Relaxed structures from a DFT study of these cases:
- RuO4 adsorbed on a full inhibitor layer of butylamine (bound by BuNH2 → C4H10N* + ½ H2; 5.6 per nm²) on bare TiN(100)
- the reaction RuO4 → RuO3* + O* at a full inhibitor layer of butylamine (bound by BuNH2 → C4H10N* + ½ H2; 5.6 per nm²) on bare TiN(100)
- RuO4 adsorbed on a full inhibitor layer of butylamine (bound by BuNH2 → C4H10N* + ½ H2; 5.6 per nm²), less one molecule per cell, on bare TiN(100)

They can include metastable forms and reference structures, such as a clean host or a free molecule. Learned potentials proposed many of the starting structures, and made any amorphous part.

A slab (C36H90N89O4RuTi80), relaxed in r2SCAN+rVV10 with the first 80 atoms held:
300
Lattice="13.3585 0 0 0 13.3585 0 0 0 27.5" pbc="T T F"
N 0 0 6
N 6.679 0 6
Ti 4.676 0.668 6
Ti 11.355 0.668 6
N 2.672 1.336 6
N 9.351 1.336 6
Ti 0.668 2.004 6
Ti 7.347 2.004 6
N 5.343 2.672 6
N 12.023 2.672 6
Ti 3.34 3.34 6
Ti 10.019 3.34 6
N 1.336 4.008 6
N 8.015 4.008 6
Ti 6.011 4.676 6
Ti 12.691 4.676 6
N 4.008 5.343 6
N 10.687 5.343 6
Ti 2.004 6.011 6
Ti 8.683 6.011 6
N 0 6.679 6
N 6.679 6.679 6
Ti 4.676 7.347 6
Ti 11.355 7.347 6
N 2.672 8.015 6
N 9.351 8.015 6
Ti 0.668 8.683 6
Ti 7.347 8.683 6
N 5.343 9.351 6
N 12.023 9.351 6
Ti 3.34 10.019 6
Ti 10.019 10.019 6
N 1.336 10.687 6
N 8.015 10.687 6
Ti 6.011 11.355 6
Ti 12.691 11.355 6
N 4.008 12.023 6
N 10.687 12.023 6
Ti 2.004 12.691 6
Ti 8.683 12.691 6
Ti 0 0 8.112
Ti 6.679 0 8.112
N 4.676 0.668 8.112
N 11.355 0.668 8.112
Ti 2.672 1.336 8.112
Ti 9.351 1.336 8.112
N 0.668 2.004 8.112
N 7.347 2.004 8.112
Ti 5.343 2.672 8.112
Ti 12.023 2.672 8.112
N 3.34 3.34 8.112
N 10.019 3.34 8.112
Ti 1.336 4.008 8.112
Ti 8.015 4.008 8.112
N 6.011 4.676 8.112
N 12.691 4.676 8.112
Ti 4.008 5.343 8.112
Ti 10.687 5.343 8.112
N 2.004 6.011 8.112
N 8.683 6.011 8.112
Ti 0 6.679 8.112
Ti 6.679 6.679 8.112
N 4.676 7.347 8.112
N 11.355 7.347 8.112
Ti 2.672 8.015 8.112
Ti 9.351 8.015 8.112
N 0.668 8.683 8.112
N 7.347 8.683 8.112
Ti 5.343 9.351 8.112
Ti 12.023 9.351 8.112
N 3.34 10.019 8.112
N 10.019 10.019 8.112
Ti 1.336 10.687 8.112
Ti 8.015 10.687 8.112
N 6.011 11.355 8.112
N 12.691 11.355 8.112
Ti 4.008 12.023 8.112
Ti 10.687 12.023 8.112
N 2.004 12.691 8.112
N 8.683 12.691 8.112
N 6.687 0.002 10.247
Ti 4.675 0.637 10.221
Ti 11.373 0.667 10.221
N 9.356 1.336 10.238
Ti 0.654 1.979 10.225
Ti 7.343 2.011 10.228
N 5.341 2.664 10.236
N 12.022 2.678 10.249
Ti 3.345 3.343 10.231
Ti 10.018 3.346 10.227
N 1.333 4 10.235
N 8.013 4.008 10.244
Ti 6.008 4.678 10.225
Ti 12.691 4.685 10.226
N 4.008 5.342 10.237
N 10.686 5.345 10.234
Ti 2.005 6.011 10.212
Ti 8.68 6.009 10.23
N 6.679 6.68 10.231
N 13.357 6.681 10.249
Ti 4.676 7.343 10.218
Ti 11.346 7.344 10.23
N 2.673 8.021 10.237
N 9.347 8.014 10.248
Ti 0.667 8.684 10.236
Ti 7.348 8.682 10.234
N 5.345 9.349 10.243
N 12.025 9.356 10.244
Ti 3.343 10.04 10.23
Ti 10.02 10.014 10.232
N 1.333 10.682 10.231
N 8.012 10.688 10.242
Ti 6 11.36 10.222
Ti 12.697 11.379 10.241
N 10.688 12.022 10.248
Ti 8.691 12.688 10.235
N 2.674 1.336 10.256
N 4.004 12.02 10.261
Ti 2.002 12.678 10.279
N 0.007 13.356 10.271
Ti 9.355 1.345 12.213
Ti 5.34 2.691 12.217
Ti 1.349 4.011 12.207
Ti 10.675 5.354 12.221
Ti 6.672 6.663 12.214
Ti 2.676 7.996 12.215
Ti 12.008 9.333 12.22
Ti 8.017 10.683 12.226
N 4.69 0.692 12.296
N 11.341 0.696 12.312
N 0.685 2.042 12.286
N 7.351 2.015 12.321
N 10.008 3.348 12.307
N 3.344 3.355 12.313
N 5.995 4.678 12.338
N 2.012 6.004 12.296
N 8.673 5.996 12.323
N 4.681 7.334 12.286
N 11.339 7.35 12.329
N 0.664 8.67 12.343
N 3.351 9.972 12.302
N 10.014 9.992 12.314
N 12.648 11.335 12.331
N 6.036 11.355 12.295
N 2.014 12.676 12.333
N 8.699 12.69 12.34
N 12.693 4.689 12.36
N 7.335 8.674 12.354
Ti 13.293 0.04 12.539
Ti 2.693 1.325 12.453
Ti 4.086 11.994 12.524
Ti 6.699 0.03 12.583
Ti 12.012 2.713 12.586
Ti 8.018 4.004 12.602
Ti 3.99 5.356 12.587
Ti 0.008 6.656 12.602
Ti 9.348 8.016 12.612
Ti 5.339 9.318 12.583
Ti 10.682 11.999 12.628
Ti 1.334 10.65 12.735
O 0.27 0.038 14.273
O 3.897 12.182 14.276
O 1.428 10.802 14.435
N 6.701 0.013 14.492
N 12.029 2.642 14.495
N 8.02 3.949 14.511
N 3.881 5.535 14.487
N 0.109 6.719 14.516
N 9.321 7.933 14.518
N 5.207 9.484 14.475
N 10.643 12 14.524
N 2.665 1.469 14.554
Ru 2.093 12.848 14.637
H 1.824 1.992 14.793
H 4.285 9.819 14.753
H 11.458 1.885 14.87
H 4.348 2.702 14.9
H 7.292 3.376 14.931
H 2.958 5.48 14.912
H 8.467 7.533 14.902
H 9.739 12.28 14.895
H 5.86 12.943 14.882
H 0.333 3.775 15.02
H 5.563 6.675 14.977
H 1.719 7.992 14.97
H 0.167 8.764 15.046
H 8.498 0.902 15.053
H 9.651 5.113 15.063
H 12.939 6.076 15.098
H 6.931 10.54 15.072
H 11.099 8.775 15.193
H 12.529 11.415 15.187
C 0.674 7.818 15.283
C 3.75 1.93 15.423
C 4.887 5.937 15.447
C 7.695 0.288 15.495
C 12.991 3.062 15.484
C 8.972 4.373 15.513
C 6.188 9.828 15.483
H 4.414 1.087 15.627
C 10.288 8.139 15.571
C 11.552 11.671 15.605
H 5.521 5.083 15.729
H 0.225 2.196 15.824
H 9.611 3.533 15.826
H 6.769 8.938 15.768
H 8.176 12.712 15.842
H 10.768 7.187 15.861
H 12.179 0.291 16.093
H 11.183 10.786 16.141
H 6.704 1.95 16.438
H 11.814 4.611 16.414
H 3.756 7.481 16.412
H 5.014 11.356 16.427
O 2.121 12.823 16.361
H 2.602 3.404 16.465
H 7.806 5.914 16.463
H 9.291 9.774 16.536
C 11.716 12.805 16.612
C 7.154 0.994 16.732
C 3.201 2.518 16.715
C 12.376 3.719 16.718
C 8.306 4.98 16.744
C 4.278 6.559 16.696
C 5.545 10.442 16.72
C 0.643 7.63 16.788
C 9.664 8.778 16.806
H 10.726 13.131 16.96
H 6.336 0.39 17.144
H 11.641 3.027 17.15
H 7.507 4.302 17.076
H 3.516 5.871 17.086
H 1.268 6.778 17.077
H 12.975 7.383 17.093
H 8.779 8.193 17.092
H 4.772 9.754 17.085
H 2.521 1.777 17.151
H 2.138 9.113 17.234
H 0.52 9.741 17.166
H 4.973 3.602 17.293
H 0.812 4.731 17.312
H 9.027 1.826 17.386
H 6.063 7.525 17.405
H 0.163 11.989 17.426
H 10.094 5.854 17.548
C 1.104 8.884 17.519
H 7.332 11.384 17.463
C 4.26 2.899 17.739
H 11.55 9.335 17.68
C 8.213 1.219 17.803
C 0.058 4.081 17.768
C 5.293 6.846 17.793
C 6.533 10.733 17.84
C 12.584 12.411 17.8
C 9.272 5.22 17.896
H 4.834 2.007 18.006
C 10.608 8.873 17.997
H 8.662 0.255 18.071
H 0.129 0.979 18.128
H 0.589 3.175 18.075
H 5.81 5.916 18.054
H 7.025 9.802 18.143
H 9.73 4.266 18.181
H 10.867 7.864 18.337
H 12.083 11.63 18.384
C 12.907 0.244 18.691
H 12.317 5.694 18.72
H 7.203 2.849 18.821
H 3.076 4.401 18.771
H 4.126 8.368 18.811
H 9.768 10.686 18.834
H 5.365 12.308 18.77
H 8.17 6.821 18.866
C 3.658 3.505 19.001
C 12.824 4.764 18.992
C 4.662 7.444 19.041
C 0.99 8.758 19.031
C 5.871 11.379 19.049
H 11.997 0.735 19.051
C 7.659 1.884 19.056
C 8.618 5.856 19.114
C 10.013 9.668 19.151
H 13.311 8.585 19.331
H 1.583 7.919 19.404
H 6.889 1.263 19.519
H 2.985 2.795 19.488
H 12.092 4.118 19.484
H 7.824 5.219 19.513
H 3.942 6.75 19.483
H 9.092 9.206 19.515
H 1.336 9.663 19.534
H 5.114 10.718 19.478
H 0.142 13.31 19.559
H 4.431 3.783 19.721
H 0.238 5.011 19.723
H 8.442 2.055 19.797
H 5.413 7.673 19.801
H 6.597 11.61 19.831
H 9.345 6.021 19.913
H 10.708 9.738 19.991

A slab (C36H90N89O4RuTi80), relaxed in r2SCAN+rVV10 with the first 80 atoms held:
300
Lattice="13.3585 0 0 0 13.3585 0 0 0 27.5" pbc="T T F"
N 0 0 6
N 6.679 0 6
Ti 4.676 0.668 6
Ti 11.355 0.668 6
N 2.672 1.336 6
N 9.351 1.336 6
Ti 0.668 2.004 6
Ti 7.347 2.004 6
N 5.343 2.672 6
N 12.023 2.672 6
Ti 3.34 3.34 6
Ti 10.019 3.34 6
N 1.336 4.008 6
N 8.015 4.008 6
Ti 6.011 4.676 6
Ti 12.691 4.676 6
N 4.008 5.343 6
N 10.687 5.343 6
Ti 2.004 6.011 6
Ti 8.683 6.011 6
N 0 6.679 6
N 6.679 6.679 6
Ti 4.676 7.347 6
Ti 11.355 7.347 6
N 2.672 8.015 6
N 9.351 8.015 6
Ti 0.668 8.683 6
Ti 7.347 8.683 6
N 5.343 9.351 6
N 12.023 9.351 6
Ti 3.34 10.019 6
Ti 10.019 10.019 6
N 1.336 10.687 6
N 8.015 10.687 6
Ti 6.011 11.355 6
Ti 12.691 11.355 6
N 4.008 12.023 6
N 10.687 12.023 6
Ti 2.004 12.691 6
Ti 8.683 12.691 6
Ti 0 0 8.112
Ti 6.679 0 8.112
N 4.676 0.668 8.112
N 11.355 0.668 8.112
Ti 2.672 1.336 8.112
Ti 9.351 1.336 8.112
N 0.668 2.004 8.112
N 7.347 2.004 8.112
Ti 5.343 2.672 8.112
Ti 12.023 2.672 8.112
N 3.34 3.34 8.112
N 10.019 3.34 8.112
Ti 1.336 4.008 8.112
Ti 8.015 4.008 8.112
N 6.011 4.676 8.112
N 12.691 4.676 8.112
Ti 4.008 5.343 8.112
Ti 10.687 5.343 8.112
N 2.004 6.011 8.112
N 8.683 6.011 8.112
Ti 0 6.679 8.112
Ti 6.679 6.679 8.112
N 4.676 7.347 8.112
N 11.355 7.347 8.112
Ti 2.672 8.015 8.112
Ti 9.351 8.015 8.112
N 0.668 8.683 8.112
N 7.347 8.683 8.112
Ti 5.343 9.351 8.112
Ti 12.023 9.351 8.112
N 3.34 10.019 8.112
N 10.019 10.019 8.112
Ti 1.336 10.687 8.112
Ti 8.015 10.687 8.112
N 6.011 11.355 8.112
N 12.691 11.355 8.112
Ti 4.008 12.023 8.112
Ti 10.687 12.023 8.112
N 2.004 12.691 8.112
N 8.683 12.691 8.112
N 0.001 0.002 10.238
N 6.683 0.001 10.243
Ti 4.681 0.662 10.232
Ti 11.359 0.676 10.237
N 9.35 1.337 10.239
Ti 0.659 2.009 10.234
Ti 7.345 2.008 10.231
N 5.341 2.672 10.242
N 12.021 2.675 10.249
Ti 3.337 3.336 10.237
Ti 10.016 3.339 10.235
N 1.335 4.009 10.245
N 8.015 4.008 10.246
Ti 6.013 4.673 10.237
Ti 12.689 4.685 10.233
N 4.008 5.338 10.245
N 10.684 5.343 10.239
Ti 2.01 6.01 10.232
Ti 8.682 6.012 10.232
N 6.679 6.678 10.24
Ti 4.672 7.333 10.233
Ti 11.349 7.351 10.238
N 2.671 8.014 10.239
Ti 0.653 8.64 10.222
Ti 7.336 8.685 10.237
N 12.024 9.352 10.239
Ti 3.378 10.002 10.216
Ti 10.018 10.009 10.235
N 8.016 10.686 10.239
Ti 6.014 11.365 10.226
Ti 12.653 11.371 10.222
N 4.006 12.021 10.234
Ti 2.018 12.733 10.22
Ti 8.689 12.689 10.234
N 2.672 1.345 10.25
N 13.356 6.673 10.251
N 9.348 8.015 10.251
N 5.348 9.349 10.251
N 1.335 10.686 10.255
N 10.681 12.023 10.254
Ti 0.003 0.004 12.229
Ti 9.345 1.336 12.224
Ti 5.339 2.666 12.23
Ti 1.333 4.014 12.229
Ti 10.682 5.342 12.223
Ti 6.677 6.679 12.228
Ti 2.67 8.007 12.225
Ti 12.026 9.348 12.23
Ti 1.335 10.686 12.218
Ti 8.011 10.686 12.223
Ti 4.005 12.021 12.222
N 4.683 0.656 12.303
N 11.35 0.666 12.332
N 0.667 2.013 12.322
N 7.347 2.007 12.32
N 10.015 3.34 12.331
N 6.023 4.669 12.311
N 12.684 4.672 12.33
N 2.004 6.011 12.313
N 8.682 6.014 12.332
N 4.674 7.345 12.322
N 11.358 7.346 12.318
N 7.342 8.684 12.333
N 10.016 10.016 12.336
N 6.015 11.362 12.305
N 12.711 11.354 12.343
N 2.002 12.678 12.342
N 8.678 12.692 12.328
N 3.333 3.348 12.362
N 0.672 8.685 12.369
N 3.324 10.015 12.353
Ti 6.679 0.01 12.598
Ti 2.667 1.327 12.615
Ti 12.024 2.675 12.613
Ti 8.011 4.014 12.626
Ti 4.014 5.352 12.635
Ti 0.003 6.683 12.618
Ti 9.351 8.019 12.606
Ti 5.334 9.375 12.585
Ti 10.696 12.022 12.591
N 6.694 0.059 14.497
N 2.774 1.192 14.494
N 12.072 2.634 14.513
N 8.032 4.028 14.531
N 4.171 5.452 14.504
N 0.035 6.544 14.519
N 9.419 7.983 14.511
N 5.376 9.51 14.492
N 10.752 11.981 14.501
H 3.551 12.615 14.676
H 5.649 6.907 14.769
H 12.689 5.92 14.908
H 7.102 10.616 14.884
H 8.373 1.19 14.991
H 11.304 2.141 14.964
H 0.417 3.719 15.043
H 7.214 3.662 15.017
H 9.782 5.071 14.982
H 8.714 7.416 14.977
H 11.092 9.139 14.959
H 4.548 9.225 15.008
H 10.038 11.431 14.971
H 5.865 13.065 14.968
H 12.381 13.193 14.958
H 2.662 2.039 15.062
H 3.62 4.782 15.054
H 1.702 7.632 15.128
C 3.211 0.093 15.318
C 5.134 6.126 15.353
C 6.431 9.906 15.401
C 11.743 12.44 15.446
C 7.702 0.448 15.459
C 13.083 2.99 15.488
C 9.053 4.413 15.485
C 1.01 6.879 15.537
C 10.421 8.422 15.458
H 0.346 2.118 15.747
H 5.89 5.41 15.688
H 7.062 9.046 15.674
H 12.417 11.616 15.746
H 1.278 12.579 15.688
H 8.343 12.949 15.719
H 9.631 3.536 15.817
H 1.63 6.003 15.781
H 11.062 7.583 15.767
H 4.08 0.394 15.923
O 2.799 3.499 16.255
H 3.943 7.666 16.298
C 2.147 12.912 16.268
H 10.548 0.584 16.409
H 7.989 6.046 16.403
H 9.276 9.98 16.403
H 5.381 11.497 16.383
H 6.537 1.946 16.477
H 11.948 4.503 16.509
H 3.016 10.96 16.473
C 4.502 6.766 16.587
H 13.231 8.364 16.595
C 7.097 1.039 16.724
C 8.482 5.115 16.711
C 9.818 9.073 16.697
C 5.883 10.564 16.66
C 11.119 13.051 16.695
C 12.471 3.571 16.757
C 0.366 7.411 16.814
H 1.816 0.377 16.91
H 3.754 6.077 16.992
H 6.358 0.331 17.121
H 11.691 2.88 17.107
H 7.685 4.488 17.129
H 12.929 6.713 17.111
H 9.058 8.393 17.106
H 5.098 9.914 17.069
C 2.698 11.783 17.126
H 10.38 12.34 17.091
O 5.398 3.742 17.258
H 6.274 7.771 17.301
H 12.867 0.731 17.393
H 8.879 2.033 17.404
H 10.303 6.054 17.387
H 11.611 10.055 17.372
H 7.688 11.501 17.366
H 0.886 4.503 17.536
H 3.601 12.146 17.627
Ru 3.79 3.283 17.68
C 5.509 7.083 17.683
H 2.117 8.293 17.689
H 0.839 10.827 17.712
C 12.122 0.03 17.786
C 8.126 1.341 17.806
C 9.514 5.406 17.791
C 10.838 9.391 17.781
C 6.909 10.831 17.75
C 0.111 3.812 17.878
H 6.028 6.156 17.941
C 1.34 7.574 17.972
H 7.412 9.894 18.008
H 12.674 12.483 18.049
H 8.666 0.421 18.055
O 3.778 1.627 18.136
H 0.636 2.876 18.102
H 10.009 4.471 18.076
H 11.353 8.468 18.063
H 1.854 6.623 18.151
C 1.733 11.257 18.173
H 4.321 8.583 18.724
H 10.921 1.523 18.815
H 8.408 6.993 18.785
H 2.197 10.476 18.779
H 9.711 10.957 18.787
H 1.416 12.056 18.848
H 5.777 12.373 18.791
H 7.007 2.873 18.852
O 3.18 4.294 18.921
C 4.863 7.657 18.937
C 11.478 0.61 19.038
H 12.294 5.285 18.953
C 8.904 6.049 19.03
C 10.225 10.022 19.024
C 6.287 11.43 19.005
C 7.515 1.932 19.069
C 12.823 4.348 19.147
H 0.17 8.992 19.134
C 0.67 8.03 19.261
H 4.152 6.943 19.357
H 5.549 10.748 19.434
H 6.773 1.254 19.497
H 8.152 5.394 19.476
H 9.492 9.353 19.481
H 10.775 13.259 19.483
H 12.094 3.641 19.552
H 13.279 7.305 19.588
H 5.611 7.88 19.702
H 12.229 0.854 19.792
H 8.279 2.118 19.828
H 9.663 6.255 19.787
H 10.988 10.241 19.773
H 7.042 11.628 19.768
H 0.216 4.538 19.915
H 1.399 8.135 20.066

A slab (C36H90N89O4RuTi80), relaxed in r2SCAN+rVV10 with the first 80 atoms held:
300
Lattice="13.3585 0 0 0 13.3585 0 0 0 27.5" pbc="T T F"
N 0 0 6
N 6.679 0 6
Ti 4.676 0.668 6
Ti 11.355 0.668 6
N 2.672 1.336 6
N 9.351 1.336 6
Ti 0.668 2.004 6
Ti 7.347 2.004 6
N 5.343 2.672 6
N 12.023 2.672 6
Ti 3.34 3.34 6
Ti 10.019 3.34 6
N 1.336 4.008 6
N 8.015 4.008 6
Ti 6.011 4.676 6
Ti 12.691 4.676 6
N 4.008 5.343 6
N 10.687 5.343 6
Ti 2.004 6.011 6
Ti 8.683 6.011 6
N 0 6.679 6
N 6.679 6.679 6
Ti 4.676 7.347 6
Ti 11.355 7.347 6
N 2.672 8.015 6
N 9.351 8.015 6
Ti 0.668 8.683 6
Ti 7.347 8.683 6
N 5.343 9.351 6
N 12.023 9.351 6
Ti 3.34 10.019 6
Ti 10.019 10.019 6
N 1.336 10.687 6
N 8.015 10.687 6
Ti 6.011 11.355 6
Ti 12.691 11.355 6
N 4.008 12.023 6
N 10.687 12.023 6
Ti 2.004 12.691 6
Ti 8.683 12.691 6
Ti 0 0 8.112
Ti 6.679 0 8.112
N 4.676 0.668 8.112
N 11.355 0.668 8.112
Ti 2.672 1.336 8.112
Ti 9.351 1.336 8.112
N 0.668 2.004 8.112
N 7.347 2.004 8.112
Ti 5.343 2.672 8.112
Ti 12.023 2.672 8.112
N 3.34 3.34 8.112
N 10.019 3.34 8.112
Ti 1.336 4.008 8.112
Ti 8.015 4.008 8.112
N 6.011 4.676 8.112
N 12.691 4.676 8.112
Ti 4.008 5.343 8.112
Ti 10.687 5.343 8.112
N 2.004 6.011 8.112
N 8.683 6.011 8.112
Ti 0 6.679 8.112
Ti 6.679 6.679 8.112
N 4.676 7.347 8.112
N 11.355 7.347 8.112
Ti 2.672 8.015 8.112
Ti 9.351 8.015 8.112
N 0.668 8.683 8.112
N 7.347 8.683 8.112
Ti 5.343 9.351 8.112
Ti 12.023 9.351 8.112
N 3.34 10.019 8.112
N 10.019 10.019 8.112
Ti 1.336 10.687 8.112
Ti 8.015 10.687 8.112
N 6.011 11.355 8.112
N 12.691 11.355 8.112
Ti 4.008 12.023 8.112
Ti 10.687 12.023 8.112
N 2.004 12.691 8.112
N 8.683 12.691 8.112
N 0 0 10.241
N 6.682 0.002 10.245
Ti 4.683 0.665 10.235
Ti 11.356 0.674 10.232
N 2.674 1.342 10.247
N 9.349 1.336 10.238
Ti 0.658 2.004 10.232
Ti 7.346 2.006 10.232
N 5.344 2.673 10.238
N 12.021 2.671 10.245
Ti 3.339 3.333 10.233
Ti 10.019 3.34 10.234
N 1.336 4.006 10.241
N 8.017 4.007 10.249
Ti 6.014 4.676 10.233
Ti 12.688 4.672 10.232
N 10.686 5.343 10.239
Ti 2 6.012 10.233
Ti 8.685 6.01 10.236
N 6.68 6.679 10.239
N 13.356 6.671 10.25
Ti 4.67 7.338 10.234
Ti 11.355 7.347 10.238
N 2.672 8.015 10.234
Ti 0.659 8.652 10.214
Ti 7.337 8.684 10.238
N 12.021 9.352 10.232
Ti 3.373 10.005 10.226
Ti 10.015 10.012 10.233
N 8.013 10.686 10.239
Ti 6.012 11.365 10.232
Ti 12.656 11.371 10.223
N 4.006 12.023 10.238
N 10.68 12.023 10.249
Ti 2.015 12.731 10.225
Ti 8.685 12.688 10.235
N 4.005 5.341 10.252
N 9.35 8.014 10.256
N 5.348 9.35 10.251
N 1.336 10.691 10.256
Ti 0.001 0.001 12.231
Ti 9.345 1.334 12.221
Ti 5.346 2.672 12.225
Ti 1.328 4 12.224
Ti 10.693 5.336 12.228
Ti 6.677 6.676 12.224
Ti 2.664 8.019 12.226
Ti 12.025 9.355 12.215
Ti 1.334 10.688 12.243
Ti 8.01 10.687 12.225
Ti 4.004 12.024 12.228
N 4.689 0.664 12.308
N 11.348 0.663 12.325
N 0.663 2.007 12.318
N 7.348 2.005 12.335
N 3.341 3.347 12.335
N 10.025 3.336 12.319
N 6.019 4.673 12.309
N 12.689 4.653 12.32
N 1.982 6.012 12.35
N 8.682 6.008 12.337
N 4.673 7.342 12.325
N 11.369 7.346 12.341
N 0.671 8.698 12.293
N 7.344 8.683 12.338
N 3.327 10.017 12.349
N 10.015 10.017 12.33
N 6.012 11.362 12.318
N 12.7 11.356 12.339
N 8.676 12.691 12.327
N 1.999 12.693 12.366
Ti 6.678 0.005 12.623
Ti 2.676 1.34 12.621
Ti 12.024 2.669 12.622
Ti 8.019 4.015 12.606
Ti 4.012 5.354 12.591
Ti 0.01 6.682 12.609
Ti 9.35 8.02 12.601
Ti 5.334 9.365 12.6
Ti 10.693 12.023 12.604
N 6.696 0.014 14.528
N 2.82 1.408 14.494
N 12.047 2.564 14.521
N 8.081 3.993 14.515
N 4.127 5.378 14.492
N 13.315 6.733 14.513
N 9.391 8.003 14.52
N 5.354 9.44 14.506
N 10.719 12 14.509
H 0.195 9.662 14.644
H 1.64 10.749 14.62
H 2.399 8.338 14.722
H 4.394 2.751 14.808
H 11.285 2.022 14.924
H 5.702 6.679 14.9
H 12.41 7.031 14.864
H 2.236 0.753 15.028
H 8.425 1.083 14.986
H 7.385 3.416 14.982
H 3.499 4.745 14.98
H 9.728 5.187 14.962
H 8.623 7.517 14.978
H 4.508 9.144 14.985
H 11.123 9.05 15.001
H 7.077 10.513 14.989
H 9.966 11.485 14.96
H 5.896 12.96 15.005
H 12.376 13.159 15.027
H 0.408 3.569 15.118
H 1.805 6.102 15.201
C 1.076 9.994 15.197
C 3.794 2.018 15.375
C 5.11 5.903 15.415
C 7.702 0.418 15.487
C 13.035 2.864 15.537
C 9.073 4.457 15.462
C 10.394 8.381 15.484
C 6.378 9.801 15.463
C 11.702 12.422 15.486
C 0.872 6.503 15.609
C 1.948 8.827 15.607
H 4.488 1.257 15.743
H 5.821 5.118 15.709
H 6.989 8.924 15.732
H 0.245 1.961 15.806
H 9.731 3.632 15.774
H 10.96 7.497 15.832
H 12.345 11.583 15.782
H 8.288 12.909 15.827
H 0.745 10.534 16.084
H 2.776 9.227 16.198
H 2.61 3.6 16.272
H 0.461 5.747 16.292
O 1.458 12.909 16.272
H 6.605 2.039 16.386
H 7.928 6.013 16.422
H 3.921 7.407 16.372
C 1.195 7.762 16.416
H 9.323 9.984 16.441
H 10.553 0.589 16.483
H 11.982 4.44 16.544
H 5.274 11.347 16.484
C 3.162 2.703 16.585
C 7.112 1.119 16.705
C 8.462 5.097 16.705
C 4.472 6.509 16.66
C 9.839 9.061 16.727
C 5.801 10.419 16.729
C 11.072 13.017 16.741
C 12.409 3.461 16.794
H 0.265 8.192 16.807
H 2.401 2.035 17.001
H 3.725 5.803 17.043
H 6.325 0.481 17.125
H 11.563 2.827 17.093
H 7.697 4.417 17.102
H 5.035 9.743 17.13
H 10.289 12.329 17.091
H 9.07 8.409 17.162
H 4.927 3.729 17.289
H 1.782 7.465 17.29
H 11.666 10.017 17.344
H 8.915 2.093 17.376
H 10.261 6.053 17.403
H 6.216 7.535 17.394
H 7.616 11.352 17.415
O 4.026 13.042 17.39
H 12.872 0.55 17.503
H 0.908 4.127 17.645
C 4.169 3.035 17.677
Ru 2.389 12.6 17.707
C 8.135 1.436 17.786
C 9.478 5.394 17.799
C 5.45 6.847 17.775
C 10.907 9.353 17.773
C 6.841 10.681 17.81
H 4.697 2.114 17.937
C 12.069 13.26 17.863
C 0.014 3.583 17.966
H 11.427 8.42 18.023
H 8.644 0.512 18.078
H 9.984 4.463 18.074
H 5.981 5.939 18.08
H 7.353 9.742 18.051
O 2.316 10.919 18.053
H 12.558 12.312 18.119
H 0.362 2.586 18.259
H 2.979 4.531 18.727
H 4.205 8.368 18.709
H 7.01 3.016 18.77
H 8.352 6.958 18.807
H 9.802 10.897 18.825
H 10.969 1.463 18.898
C 3.525 3.606 18.933
H 12.452 5.309 18.908
H 5.772 12.237 18.877
O 1.762 0.196 18.983
C 7.517 2.08 19.019
C 8.859 6.019 19.041
C 4.758 7.465 18.983
C 10.337 9.97 19.044
C 11.444 0.501 19.114
C 6.25 11.278 19.081
C 12.762 4.292 19.167
H 2.817 2.889 19.355
H 4.043 6.763 19.42
H 6.773 1.418 19.471
H 11.88 3.76 19.534
H 8.119 5.35 19.487
H 9.63 9.29 19.525
H 5.485 10.619 19.498
H 10.676 13.203 19.531
H 4.274 3.827 19.697
H 8.274 2.299 19.775
H 9.617 6.228 19.799
H 5.474 7.737 19.761
H 11.125 10.201 19.762
H 7.019 11.427 19.842
H 12.202 0.666 19.881
H 0.116 4.358 19.991
